Relaxed structures: Pt3Cu on amorphous HfSiO4

The learned potential PET-MAD made the oxide and the electrode by melting and quenching. DFT then relaxed the atoms toward forces of 0.1 eV/Å.

A periodic stack of oxide and electrode (Cu21Hf19O76Pt64Si19), relaxed in r2SCAN:
199
Lattice="10.5 0 0 0 10.5 0 0 0 27.9341" pbc="T T T"
O 10.102 7.716 0.034
Hf 8.319 6.08 0.204
O 9.825 2.812 0.42
O 1.283 10.027 0.393
O 6.855 4.809 0.548
O 4.191 8.478 0.543
Si 5.609 3.855 0.898
O 4.133 4.68 0.98
O 9.282 -0.001 1.472
Hf 0.825 6.75 1.563
O 7.42 7.333 1.709
O 2.905 6.63 1.781
Hf 7.634 9.316 1.947
O 9.595 5.762 1.989
Si 1.568 10.036 1.999
Hf 9.697 1.875 2.097
Si 4.447 9.056 2.091
O 5.811 9.953 2.059
O 1.487 4.609 2.188
Si 3.056 5.061 2.227
O 5.724 3.213 2.354
O 3.109 9.909 2.411
O 0.706 8.71 2.459
O 1.014 0.927 2.689
O 7.886 1.877 2.853
O 4.722 7.897 3.159
Si 6.881 2.998 3.482
O 7.68 4.431 3.625
O 3.7 4.759 3.648
O 8.585 8.567 3.634
Hf 7.693 6.463 3.687
O 1.005 6.65 3.664
O 10.293 2.822 3.818
Hf 0.027 4.867 3.872
Hf 10.397 8.17 4.424
Hf 1.187 1.584 4.771
O 6.178 2.455 4.823
O 9.352 6.291 4.814
O 1.078 9.968 4.819
O 6.438 6.868 5.039
O 3.029 1.848 5.079
O 1.503 4.314 5.106
Si 3.017 4.929 5.162
Hf 4.636 7.684 5.162
O 4.037 9.59 5.239
O 3.106 6.497 5.491
Hf 4.709 2.297 6.112
O 3.976 4.116 6.136
O 10.329 8.599 6.415
Si 0.821 9.871 6.487
O 0.314 0.94 6.584
Si 3.798 9.698 6.847
O 4.559 8.296 7.248
O 4.38 0.644 7.296
O 2.21 9.624 7.254
Cu 9.255 6.216 7.717
Pt 8.134 3.936 8.212
Pt 0.264 4.17 8.282
Pt 5.564 3.913 8.374
Cu 4.558 6.635 8.414
Pt 9.714 1.708 8.453
Pt 6.97 1.493 8.697
Pt 2.926 4.55 8.935
Pt 6.982 9.06 8.87
Cu 4.192 1.815 9.012
Pt 7.054 6.356 8.984
Pt 0.853 6.489 9.185
Pt 1.624 2.332 9.439
Pt 9.288 8.012 9.659
Pt 9.153 5.225 10.316
Pt 3.012 6.815 10.495
Pt 5.503 0.051 10.555
Pt 2.836 0.331 10.646
Pt 8.643 2.559 10.643
Pt 5.345 7.91 10.594
Pt 1.217 8.648 10.576
Pt 8.209 10.439 10.639
Pt 0.24 0.517 10.688
Cu 5.897 2.704 10.675
Pt 5.183 5.208 10.65
Pt 1.134 4.561 11.205
Pt 3.403 2.989 11.267
Cu 7.63 7.275 11.452
Cu 7.327 4.523 11.859
Cu 3.34 8.831 12.094
Cu 3.401 5.295 12.489
Pt 9.692 9.121 12.459
Pt 6.94 1.343 12.599
Pt 9.756 6.437 12.56
Pt 4.29 0.942 12.799
Cu 9.615 1.218 12.848
Pt 9.568 3.761 12.839
Pt 5.739 6.301 13.039
Pt 5.766 9.158 12.953
Pt 5.362 3.609 13.14
Pt 1.508 0.064 13.205
Pt 1.561 2.732 13.223
Pt 1.301 7.91 13.607
Pt 1.313 5.273 13.819
Pt 7.927 7.761 14.009
Cu 7.872 5.138 14.209
Cu 8.097 10.267 14.241
Pt 3.922 7.754 14.317
Pt 8.22 2.322 14.771
Cu 3.953 4.997 14.825
Pt 5.642 1.615 14.996
Pt 2.953 1.496 15.068
Cu 10.248 9.409 15.247
Pt 0.336 1.547 15.268
Cu 10.073 6.783 15.283
Cu 9.971 4.198 15.425
Pt 5.987 9.427 15.51
Pt 2.366 9.41 15.599
Cu 6.193 4.065 15.672
Pt 6.01 6.664 15.651
Cu 1.951 3.835 15.876
Pt 2.172 6.616 15.908
Pt 8.275 8.293 16.586
Pt 8.187 0.427 16.779
Pt 8.202 5.62 16.753
Pt 4.196 2.931 16.921
Pt 4.245 0.284 17.124
Pt 8.168 3.017 17.275
Pt 4.24 8.15 17.272
Pt 4.224 5.516 17.361
Pt 0.089 0.329 17.662
Pt 0.158 2.952 17.669
Pt 0.144 5.593 17.702
Pt 0.115 8.211 17.717
Pt 6.195 1.641 18.236
Pt 6.429 9.489 18.203
Cu 6.19 4.21 18.291
Pt 2.294 1.628 18.37
Pt 6.33 6.77 18.351
Pt 2.259 9.538 18.38
Pt 2.273 4.263 18.549
Pt 2.271 6.925 18.647
Cu 8.455 7.937 19.021
Cu 8.395 5.121 19.135
Cu 4.331 2.937 19.484
Hf 3.426 5.633 20.715
O 5.238 6.431 20.818
O 10.104 9.915 20.811
O 8.15 7.833 20.941
O 8.029 4.968 21.03
O 3.621 3.687 21.37
O 1.584 1.902 21.586
Si 9.335 8.722 21.614
Hf 10.378 1.033 21.939
O 4.18 1.169 21.926
O 9.228 2.647 21.946
O 2.12 6.248 22.029
Hf 6.784 6.344 22.037
Si 3.059 2.321 22.057
Si 8.952 4.212 22.139
O 10.421 7.724 22.276
O 10.312 5.036 22.375
Si 0.678 6.371 22.738
O 8.636 9.732 22.754
O 7.894 4.5 23.403
O 6.036 9.793 23.388
O 6.687 2.143 23.535
O 5.372 5.926 23.455
O 7.456 7.545 23.465
Hf 5.155 0.983 23.639
O 0.366 0.453 23.72
O 3.111 2.429 23.745
Si 7.467 9.117 23.714
Si 7.195 3.398 24.417
O 0.787 6.441 24.356
O 3.305 4.825 24.63
Si 4.874 5.29 24.83
Si 2.609 3.416 24.975
O 5.873 4.013 25.109
Si 0.777 -0.001 25.185
O 1.016 3.458 25.177
O 7.866 9.401 25.271
O 2.368 10.456 25.367
O 8.31 2.971 25.498
O 4.863 1.006 25.66
O 0.19 9.018 25.733
Hf 0.69 7.011 26.19
O 10.421 0.911 26.298
O 4.811 6.054 26.262
O 5.489 8.926 26.264
O 3.214 2.919 26.395
Hf 9.982 3.28 26.432
O 2.594 7.918 26.442
Si 7.05 8.692 26.495
O 7.483 7.161 26.734
Hf 3.706 9.699 26.683
O 9.702 5.28 26.789
Si 4.353 1.911 26.93
O 1.668 5.97 27.65
Hf 9.926 9.818 27.554
O 5.503 2.741 27.683
Hf 3.6 6.664 27.668
O 7.783 9.467 27.775
O 3.765 0.764 27.892

A periodic stack of oxide and electrode (Cu21Hf19O76Pt64Si19), relaxed in r2SCAN:
199
Lattice="10.5 0 0 0 10.5 0 0 0 26.7287" pbc="T T T"
O 5.054 3.819 0.018
Si 3.461 4.144 0.087
O 7.071 5.421 0.095
Si 6.226 6.827 0.072
O 3.113 8.424 0.078
O 3.023 5.717 0.181
Si 6.662 3.853 0.279
Si 2.632 9.959 0.27
O 7.125 8.078 0.488
O 10.285 6.38 0.773
O 6.386 0.281 0.909
Si 3.474 7.074 0.953
Si 10.11 10.344 0.952
O 3.662 0.31 1.191
O 5.051 6.837 1.214
O 1.262 10.109 1.224
O 2.999 3.42 1.471
O 7.238 3.289 1.669
O 9.342 9.16 1.678
O 10.243 3.711 1.785
Si 5.102 0.424 1.928
O 10.001 1.178 1.874
Hf 7.431 9.153 2.116
O 2.696 7.281 2.326
Hf 10.484 5.469 2.522
Hf 8.799 2.773 2.763
O 5.098 1.69 2.886
O 5.285 9.574 2.876
Si 2.928 3.731 3.045
Hf 1.146 0.914 3.162
O 7.852 0.451 3.302
O 1.833 4.904 3.258
O 7.315 7.763 3.47
O 2.546 2.281 3.75
O 9.06 4.667 3.797
O 4.262 4.098 3.886
O 0.478 6.943 4.135
Hf 2.611 6.776 4.239
O 10.289 1.959 4.254
O 4.678 6.976 4.445
O 1.088 10.072 4.409
O 7.684 2.626 4.66
Si 7.528 0.982 4.79
Hf 4.532 1.988 4.773
Hf 4.809 9.134 4.825
Si 7.345 7.409 5.037
O 6.031 0.571 5.231
O 2.931 8.489 5.192
O 6.979 5.834 5.331
O 3.587 0.32 5.413
O 8.836 7.748 5.529
Si 10.306 7.113 5.616
Hf 4.905 5.287 5.683
Si 9.994 1.584 5.828
Hf 8.526 4.397 5.816
O 2.89 5.489 5.779
O 6.398 8.478 5.839
O 8.709 0.522 5.875
O 5.31 3.312 6.04
O 10.144 5.593 6.196
Hf 1.947 9.812 6.386
O 0.695 8.113 6.512
O 0.784 0.993 6.565
O 9.587 2.93 6.562
Pt 3.156 5.856 7.845
Cu 5.959 8.829 7.84
Cu 8.838 9.853 7.872
Pt 5.626 3.625 8.097
Pt 0.729 4.875 8.105
Pt 5.701 6.275 8.256
Cu 0.969 1.91 8.37
Cu 1.032 7.49 8.42
Pt 7.995 4.85 8.494
Pt 7.995 7.497 8.643
Pt 3.534 8.477 8.621
Pt 3.075 3.305 8.73
Pt 3.467 0.59 8.788
Pt 1.237 9.921 9.197
Pt 7.46 2.401 9.576
Cu 7.24 10.224 9.634
Pt 9.604 0.888 9.92
Pt 9.873 3.462 9.962
Pt 9.813 6.141 10.028
Pt 9.589 8.783 10.114
Pt 4.913 2.123 10.313
Pt 3.879 6.157 10.297
Pt 5.971 8.07 10.299
Pt 6.015 4.564 10.537
Pt 1.646 4.706 10.508
Pt 1.767 1.927 10.807
Pt 1.684 7.657 10.852
Cu 2.846 10.068 11.241
Pt 5.401 10.361 11.4
Pt 7.681 6.45 11.636
Cu 3.775 3.894 11.725
Cu 8.139 3.745 11.787
Pt 7.795 1.084 11.893
Cu 4.008 7.982 12.003
Pt 0.347 10.207 12.03
Pt 10.16 2.195 12.528
Pt 10.329 4.959 12.507
Pt 9.956 7.622 12.482
Cu 3.659 1.647 12.553
Pt 2.54 5.875 12.744
Pt 5.972 2.985 12.917
Pt 5.364 5.864 12.908
Pt 6.327 8.385 13.025
Cu 1.837 3.298 13.219
Pt 1.829 8.418 13.488
Pt 8.627 9.601 13.553
Pt 4.005 9.89 13.645
Pt 6.363 0.505 14.005
Pt 7.735 5.035 13.953
Pt 1.683 0.703 14.161
Pt 3.991 4.177 14.459
Pt 9.953 3.649 14.844
Pt 10.003 6.339 14.766
Cu 3.666 7.062 14.77
Pt 9.66 1.055 14.966
Cu 4.169 1.636 14.952
Cu 1.77 5.327 15.022
Cu 7.734 7.537 15.041
Pt 7.377 2.595 15.242
Pt 10.499 8.95 15.361
Pt 5.526 8.81 15.557
Pt 5.723 5.848 15.719
Pt 2.005 2.829 15.818
Pt 2.827 9.336 15.919
Cu 5.934 0.728 16.5
Pt 8.3 9.74 16.64
Pt 5.187 3.228 16.715
Pt 8.143 4.629 16.839
Pt 1.046 0.535 17.048
Pt 1.538 7.209 16.968
Pt 0.388 4.87 17.12
Cu 9.877 2.571 17.185
Pt 3.161 4.928 17.243
Pt 9.212 7.017 17.158
Cu 3.508 1.218 17.313
Cu 4.102 7.22 17.358
Pt 6.725 7.733 17.642
Pt 7.405 2.276 17.887
Pt 4.681 9.573 17.991
Cu 10.476 8.909 18.059
Pt 5.955 5.325 18.214
Pt 1.739 2.9 18.427
Cu 2.301 9.257 18.417
Pt 9.381 0.535 18.596
Pt 6.941 10.331 18.781
O 9.261 4.364 19.863
O 9.018 7.08 20.2
O 9.919 1.213 20.517
O 2.028 2.249 20.455
O 6.817 5.385 20.507
Si 8.436 5.554 20.54
Hf 0.093 3.105 20.586
O 7.499 0.625 21.405
O 3.712 4.116 21.372
O 5.904 2.723 21.657
Si 9.596 7.238 21.749
Si 2.693 2.974 21.753
Si 8.979 1.1 21.854
Hf 5.542 4.671 21.929
O 0.679 7.429 21.94
O 9.051 5.693 22.11
Si 6.284 1.308 22.268
O 9.075 2.715 22.267
O 1.248 3.754 22.257
O 5.093 0.255 22.43
O 8.783 8.331 22.594
O 9.621 0.22 22.992
O 3.01 2.013 23.02
O 4.449 6.026 23.051
O 6.35 7.819 23.161
O 1.792 9.859 23.188
O 6.8 4.574 23.493
Hf 1.778 7.804 23.541
Hf 3.612 0.176 23.732
O 7.062 1.652 23.717
O 3.793 8.407 23.834
Si 5.006 7.278 23.873
Si 7.758 8.234 23.853
Hf 8.213 3.474 24.035
Hf 1.137 3.844 24.332
O 1.308 6 24.449
Hf 0.346 0.12 24.504
O 0.278 2.111 24.562
O 7.503 9.606 24.667
O 9.749 4.567 24.886
O 8.363 7.124 24.862
O 0.426 8.375 24.895
O 4.929 0.502 25.214
O 5.4 6.977 25.416
Hf 6.77 0.673 25.545
O 2.271 0.124 25.584
O 2.65 3.571 25.562
Hf 10.103 6.544 25.565
O 7.354 2.842 25.88
O 9.668 0.104 26.181

A periodic stack of oxide and electrode (Cu21Hf19O76Pt64Si19), relaxed in r2SCAN:
199
Lattice="10.5 0 0 0 10.5 0 0 0 26.6913" pbc="T T T"
Hf 5.287 3.313 0.125
O 3.777 0.052 0.265
O 8.865 8.5 0.278
O 6.18 9.353 0.41
O 8.588 0.809 0.519
O 3.913 4.881 0.673
O 1.708 8.921 0.763
Si 5.255 0.149 0.88
Si 5.754 7.919 1.136
Hf 1.994 0.616 1.25
O 9.111 6.264 1.344
O 2.053 6.541 1.335
O 2.814 2.41 1.525
O 0.474 4.018 1.467
O 4.333 8.153 1.802
Hf 2.294 4.309 1.895
O 5.665 3.609 2.024
O 0.162 0.602 2.108
Si 9.084 0.948 2.058
O 6.924 7.638 2.186
O 5.474 0.455 2.428
Hf 9.237 4.363 2.404
Hf 8.756 8.17 2.466
O 8.76 2.424 2.601
Hf 2.525 8.046 2.661
O 8.221 10.223 2.863
O 2.579 10.095 3.006
O 0.423 7.884 3.144
Si 6.026 4.474 3.345
O 7.551 4.946 3.315
O 5.131 5.854 3.475
O 2.505 4.329 3.871
O 10.204 5.009 3.968
Hf 6.271 10.35 4.129
O 3.396 7.507 4.405
O 8.878 8.168 4.505
O 5.772 8.516 4.454
O 5.771 3.484 4.618
Si 4.974 7.069 4.58
Si 10.483 8.121 4.707
Hf 2.495 0.277 4.88
O 1.715 2.044 4.935
O 4.465 0.677 5.055
O 0.831 9.426 5.151
Si 2.215 3.566 5.259
Si 10.288 5.31 5.53
O 6.974 0.994 5.637
O 0.341 6.875 5.735
O 5.61 6.422 5.944
Hf 5.386 2.317 6.106
O 0.995 4.338 6.121
O 3.505 3.418 6.261
O 8.877 5.169 6.28
Hf 7.014 5.428 6.913
Cu 8.263 0.466 6.954
Pt 1.642 9.73 7.107
O 6.385 3.619 7.299
Cu 0.646 7.55 7.779
Cu 1.052 1.537 7.855
Cu 3.312 4.479 7.976
Cu 8.613 8.152 8.115
Cu 0.874 4.144 8.437
Cu 4.866 9.156 8.568
Pt 9.912 10.257 8.724
Pt 4.982 1.191 9.024
Cu 5.358 3.676 9.007
Pt 7.211 10.229 9.036
Pt 4.838 6.255 9.244
Pt 2.644 10.335 9.241
Pt 7.437 6.239 9.33
Pt 2.18 6.208 9.413
Pt 10.057 6.173 9.488
Pt 2.633 2.498 9.582
Cu 7.388 2.284 9.797
Pt 10.188 2.332 9.775
Pt 0.947 8.483 10.328
Pt 3.56 8.297 10.622
Pt 6.168 8.343 10.616
Pt 8.818 8.429 10.619
Pt 8.747 4.326 10.79
Pt 3.688 4.479 10.922
Cu 0.966 4.429 10.958
Cu 6.228 4.498 11.072
Pt 8.889 0.544 11.316
Pt 1.022 0.553 11.358
Pt 6.25 0.581 11.434
Pt 3.677 0.712 11.492
Pt 4.951 6.539 12.214
Pt 7.606 6.49 12.162
Pt 10.22 6.633 12.184
Pt 2.312 6.564 12.256
Pt 7.466 2.732 12.544
Pt 2.334 2.768 12.53
Pt 10.134 2.759 12.504
Cu 4.924 2.782 12.586
Pt 2.158 9.203 12.921
Cu 10.147 9.215 12.936
Pt 7.585 9.224 12.989
Pt 4.865 9.269 12.979
Cu 8.881 4.792 13.729
Pt 0.972 4.783 13.768
Pt 6.301 4.81 13.822
Pt 3.671 4.771 13.868
Pt 0.979 0.889 14.118
Pt 8.85 0.864 14.108
Pt 6.181 0.994 14.196
Pt 3.6 0.973 14.26
Cu 0.972 7.442 14.502
Pt 8.924 7.39 14.455
Pt 6.23 7.451 14.523
Pt 3.534 7.48 14.57
Pt 7.495 3.04 15.342
Pt 10.144 2.956 15.327
Pt 2.347 3.021 15.485
Cu 4.893 3.034 15.453
Pt 10.137 9.528 15.638
Pt 7.517 9.604 15.717
Pt 2.23 9.6 15.788
Pt 4.877 9.683 15.85
Pt 10.18 5.658 16.02
Pt 2.305 5.711 16.209
Pt 7.544 5.745 16.206
Pt 4.901 5.738 16.252
Cu 0.847 1.248 16.993
Pt 8.752 1.312 17.029
Pt 3.383 1.175 17.22
Pt 6.016 1.282 17.172
Pt 0.933 7.725 17.36
Pt 3.573 7.828 17.358
Pt 6.154 7.869 17.409
Pt 8.769 7.723 17.5
Pt 0.961 3.874 17.646
Pt 6.196 3.863 17.579
Cu 3.609 3.917 17.699
Pt 8.834 3.9 17.726
Pt 10.142 9.866 18.294
Cu 2.234 9.687 18.438
Pt 7.448 9.946 18.379
Cu 10.154 5.889 18.6
Cu 7.475 2.16 19.166
Si 3.105 1.863 19.338
O 3.822 3.348 19.649
O 1.617 1.899 19.987
O 2.778 8.969 20.259
O 4.036 1.047 20.51
O 6.694 2.713 20.88
O 1.499 6.499 20.988
O 4.171 6.792 21.036
Si 2.738 7.552 21.034
Hf 4.771 2.85 21.412
O 9.466 2.218 21.495
Hf 0.863 2.151 21.822
Hf 3.379 10.209 21.921
O 7.654 0.06 22.212
O 1.338 0.162 22.323
O 1.227 4.115 22.267
Si 0.932 5.687 22.318
O 6.452 5.853 22.28
O 5.234 9.491 22.261
O 4.25 4.611 22.402
Si 4.894 6.134 22.354
Hf 7.779 2.004 22.459
O 2.593 8.262 22.544
O 3.07 2.331 22.626
O 9.905 6.093 22.558
Si 6.733 9.431 22.907
O 5.625 1.87 23.089
O 7.553 8.063 23.096
Hf 8.109 6.16 23.377
O 1.971 6.035 23.584
O 8.075 3.944 23.697
O 4.383 7.011 23.66
O 0.5 1.951 23.92
Hf 3.091 3.823 24.003
Si 2.793 7.422 24.016
O 3.305 10.459 24.002
Hf 1.119 10.409 24.329
O 6.466 9.93 24.501
O 7.976 1.611 24.623
Hf 4.907 0.861 24.654
O 9.78 9.861 24.69
O 1.828 8.474 24.886
Si 8.186 3.158 25.139
O 4.71 4.835 25.074
O 3.996 2.508 25.297
O 8.391 6.38 25.333
Si 0.584 2.628 25.411
O 1.652 3.818 25.376
Hf 8.176 10.167 25.727
O 9.649 3.228 25.845
O 3.076 6.852 25.757
O 1.128 1.204 26.104
O 0.327 6.864 26.111
O 7.097 3.708 26.188
Si 4.356 5.919 26.204
Si 9.279 6.939 26.544
O 5.877 1.308 26.578
Si 1.712 7.519 26.626
O 5.625 6.798 26.653

A periodic stack of oxide and electrode (Cu21Hf19O76Pt64Si19), relaxed in r2SCAN:
199
Lattice="10.5 0 0 0 10.5 0 0 0 27.3445" pbc="T T T"
O 9.585 3.251 0.043
Hf 2.025 8.816 0.098
O 4.053 9.61 0.166
Si 9.129 8.621 0.325
O 2.143 2.77 0.447
Hf 7.807 3.868 0.598
O 5.887 7.539 0.59
O 8.784 10.204 0.615
O 1.538 10.484 0.953
O 4.512 1.446 1.132
Hf 0.45 4.05 1.146
O 3.017 7.472 1.44
O 7.429 1.935 1.626
O 8.849 7.725 1.621
Si 7.871 0.354 1.764
Hf 2.409 1.418 1.902
O 9.097 4.776 1.944
Hf 5.044 8.732 1.887
O 5.949 4.102 1.98
O 6.455 10.159 2.173
O 0.953 5.914 2.403
O 0.689 2.489 2.582
Si 2.218 6.892 2.75
Hf 5.564 2.218 2.755
O 3.543 9.891 2.78
Hf 9.395 6.429 3.045
O 8.832 0.239 3.12
O 3.602 2.662 3.213
O 1.484 8.275 3.355
O 5.57 7.686 3.51
Hf 5.621 5.433 3.556
O 7.46 6.071 3.742
O 3.341 6.272 3.793
Si 2.435 9.517 3.905
O 1.821 0.563 4.025
O 8.882 8.196 4.246
Hf 10.428 1.75 4.359
O 6.225 3.515 4.419
O 5.109 1.068 4.476
Si 8.811 9.799 4.482
O 8.67 2.531 4.701
O 9.88 5.559 4.806
Hf 3.217 2.074 5.156
Hf 6.991 7.633 5.157
O 7.341 9.787 5.215
O 3.065 8.943 5.253
O 10 10.496 5.284
Si 7.378 3.071 5.516
O 5.512 6.068 5.483
O 1.194 2.735 5.559
Hf 3.82 7.17 5.786
O 3.503 3.793 5.958
Hf 5.628 0.184 6.157
Si 9.135 5.432 6.216
O 7.907 4.353 6.344
O 5.462 8.552 6.272
O 6.763 1.883 6.475
O 2.203 6.309 6.578
O 8.35 6.85 6.617
O 3.767 0.85 6.681
Hf 1.833 4.347 6.88
O 10.326 5.002 7.232
Cu 9.372 8.209 7.895
Pt 0.06 2.128 8.137
Cu 1.339 6.971 8.264
Pt 5.206 7.579 8.296
Pt 2.522 0.782 8.443
Cu 6.622 1.541 8.457
Cu 7.498 6.283 8.734
Pt 9.032 0.143 8.869
Pt 3.821 5.377 8.944
Cu 5.012 10.067 9.128
Cu 10.151 4.549 9.164
Pt 2.202 3.317 9.293
Pt 6.109 4.074 9.285
Pt 0.859 9.174 9.353
Pt 7.327 8.743 9.496
Pt 8.496 2.589 9.799
Pt 3.21 7.779 9.911
Pt 4.533 1.931 9.995
Pt 9.768 7.051 10.116
Pt 0.631 1.139 10.408
Cu 5.66 6.377 10.53
Pt 1.601 5.621 10.572
Cu 6.893 0.515 10.669
Pt 8.146 5.01 10.845
Pt 2.939 10.205 10.876
Cu 4.003 4.246 11.226
Pt 9.269 9.448 11.287
Pt 5.288 8.817 11.394
Pt 0.1 3.543 11.499
Pt 6.45 2.92 11.643
Pt 1.21 8.014 11.852
Pt 2.487 2.179 12.028
Pt 7.643 7.382 11.988
Pt 8.931 1.413 12.242
Pt 3.621 6.574 12.373
Pt 4.828 0.802 12.509
Pt 10.01 5.968 12.653
Pt 0.815 0.03 12.811
Pt 6.019 5.299 12.886
Pt 7.213 9.877 13.031
Pt 1.976 4.559 13.231
Pt 8.354 3.914 13.331
Pt 3.161 9.172 13.36
Pt 4.376 3.253 13.638
Cu 9.696 8.384 13.681
Pt 5.61 7.72 13.848
Pt 0.396 2.447 13.985
Pt 6.756 1.851 14.148
Cu 2.814 1.134 14.407
Cu 7.988 6.278 14.388
Pt 1.441 7.027 14.411
Pt 9.295 0.279 14.742
Pt 3.813 5.484 14.924
Pt 5.247 10.237 14.929
Pt 10.492 4.874 15.135
Pt 1.163 9.594 15.316
Cu 6.236 4.103 15.395
Pt 7.631 8.672 15.382
Pt 8.713 2.772 15.693
Pt 3.6 8.044 15.761
Cu 4.636 2.145 15.875
Cu 9.77 7.137 15.958
Pt 5.928 6.558 16.176
Pt 1.178 1.703 16.36
Cu 7.285 0.606 16.472
Pt 2.333 4.075 16.706
Pt 3.316 0.066 16.774
Pt 8.242 5.182 16.8
Pt 9.57 9.343 17.157
Pt 1.405 7.759 17.293
Pt 5.562 9.06 17.413
Pt 10.331 3.75 17.578
Pt 3.695 6.186 17.717
Pt 9.4 1.346 17.886
Pt 7.193 2.938 17.913
Pt 4.663 3.693 17.909
Pt 7.709 7.556 17.862
Pt 5.331 1.101 18.184
Pt 1.207 10.346 18.315
Cu 2.749 2.004 18.418
Cu 6.272 5.504 18.429
Cu 1.31 5.608 18.53
Cu 3.352 8.684 18.559
Cu 7.569 10.099 18.721
Pt 9.995 7.377 18.96
O 0.798 4.568 20.356
Hf 4.969 2.286 20.511
O 3.155 3.182 20.557
O 7.611 9.378 20.644
O 9.085 6.41 20.687
O 8.84 3.729 20.802
Si 9.826 4.972 21.021
O 5.61 0.582 21.408
O 6.345 3.326 21.396
Si 2.054 4.066 21.356
O 8.119 1.342 21.64
Si 7.125 0.062 21.684
Si 7.86 2.931 21.821
Hf 8.055 7.794 21.942
O 2.618 5.457 21.96
O 1.466 3.115 22.514
O 10.175 5.076 22.567
O 6.457 6.923 22.669
O 2.518 8.041 22.712
O 7.507 9.621 23.023
Si 2.578 6.506 23.201
O 8.19 3.351 23.348
O 9.41 7.449 23.333
O 2.189 0.833 23.531
O 3.912 2.856 23.472
Si 2.338 2.425 23.703
Si 10.136 6.072 23.824
O 4.051 6.291 23.923
Hf 2.966 9.571 23.894
Si 5.666 6.355 23.985
O 6.361 1.367 24.203
O 6.286 4.833 24.223
O 1.24 6.239 24.159
O 4.874 9.444 24.199
Si 7.831 4.243 24.642
O 9.054 5.317 24.841
Hf 6.545 10.096 24.828
Hf 5.181 2.837 24.984
O 1.827 3.021 25.125
O 6.13 7.194 25.294
O 2.259 8.953 25.527
O 4.156 1.318 25.87
O 7.266 3.346 25.893
O 4.025 3.995 26.205
Si 2.453 3.739 26.46
O 8.032 8.235 26.489
O 6.292 0.165 26.762
Si 6.872 7.086 26.758
O 1.504 4.943 27.005
Si 4.758 0.518 27.124
O 7.449 5.647 27.12
O 0.126 8.345 27.199
